Relaxed structures: R3m BaTiO3(11-20) on P63mc InN(11-20)

3 cells of BaTiO3(11-20) on 2 of InN(11-20), with [1-102] along [0001]; the film is strained by +2.2% and +1.0% in the plane and −0.5% along its normal. The learned potential PET-MAD placed the film on the substrate, for up to three pairs of terminations. DFT then relaxed up to 6 Å on each side of the interface, with the rest of the substrate held and the rest of the film rigid, and the same atoms of each slab alone.

The strained slab of R3m BaTiO3(11-20) alone (21 Ba, 63 O and 21 Ti atoms), relaxed in r2SCAN+rVV10:
105
Lattice="5.723 0 0 0 12.2644 0 0 0 33.6" pbc="T T F"
O 3.919 0.655 7.235
O 1.105 4.745 7.23
O 3.928 8.836 7.246
Ba 2.534 10.921 8.243
Ba 2.516 2.763 8.26
Ba 2.573 6.812 8.263
O 5.396 2.65 8.439
O 5.411 6.774 8.438
O 5.521 10.824 8.411
Ti 5.136 0.756 8.47
Ti 5.635 4.86 8.492
Ti 5.158 8.925 8.472
O 3.814 4.729 9.622
O 1.27 0.678 9.656
O 1.298 8.778 9.661
O 4.036 0.621 9.906
O 1.05 4.76 9.91
O 4.063 8.873 9.915
Ti 2.425 0.804 11.137
O 2.557 2.644 11.147
Ti 2.442 8.982 11.142
O 2.529 10.819 11.143
Ba 5.377 2.761 11.196
Ti 2.561 4.891 11.18
O 2.59 6.72 11.154
Ba 5.417 6.86 11.204
Ba 5.387 10.942 11.206
O 1.142 0.658 12.521
O 4.029 4.747 12.55
O 1.148 8.82 12.521
O 4.019 0.657 12.629
O 1.18 4.748 12.589
O 4.02 8.836 12.628
Ti 5.316 0.788 13.978
O 5.43 2.646 13.982
Ba 2.522 2.77 13.978
Ti 5.316 4.876 13.978
O 5.43 6.734 13.982
Ba 2.522 6.858 13.978
Ti 5.316 8.964 13.978
O 5.43 10.822 13.982
Ba 2.522 10.946 13.978
O 1.193 0.667 15.404
O 4.054 0.669 15.376
O 1.193 4.756 15.404
O 4.054 4.758 15.376
O 1.193 8.844 15.404
O 4.054 8.846 15.376
Ti 2.455 0.788 16.792
O 2.569 2.646 16.795
Ba 5.384 2.77 16.792
Ti 2.455 4.876 16.792
O 2.569 6.734 16.795
Ba 5.384 6.858 16.792
Ti 2.455 8.964 16.792
O 2.569 10.822 16.795
Ba 5.384 10.946 16.792
O 1.193 0.669 18.19
O 4.054 0.667 18.218
O 1.193 4.758 18.19
O 4.054 4.756 18.218
O 1.193 8.846 18.19
O 4.054 8.844 18.218
Ti 5.316 0.788 19.605
O 5.43 2.646 19.609
Ba 2.522 2.77 19.606
Ti 5.316 4.876 19.605
O 5.43 6.734 19.609
Ba 2.522 6.858 19.606
Ti 5.316 8.964 19.605
O 5.43 10.822 19.609
Ba 2.522 10.946 19.606
O 1.193 0.667 21.031
O 4.054 0.669 21.004
O 1.193 4.756 21.031
O 4.054 4.758 21.004
O 1.193 8.844 21.031
O 4.054 8.846 21.004
Ti 2.457 0.809 22.445
O 2.578 2.65 22.443
Ba 5.41 2.776 22.382
Ti 2.457 4.897 22.445
O 2.578 6.738 22.443
Ba 5.41 6.864 22.382
Ti 2.457 8.985 22.445
O 2.578 10.826 22.443
Ba 5.41 10.953 22.382
O 4.072 0.672 23.712
O 4.072 4.76 23.712
O 4.072 8.848 23.712
O 1.301 0.649 23.913
O 1.301 4.737 23.913
O 1.301 8.825 23.913
Ti 5.199 0.774 25.125
Ti 5.199 4.862 25.125
Ti 5.199 8.95 25.125
O 5.551 2.663 25.195
O 5.551 6.751 25.195
O 5.551 10.839 25.195
Ba 2.569 2.766 25.354
Ba 2.569 6.854 25.354
Ba 2.569 10.943 25.354
O 4 0.662 26.377
O 4 4.75 26.377
O 4 8.838 26.377
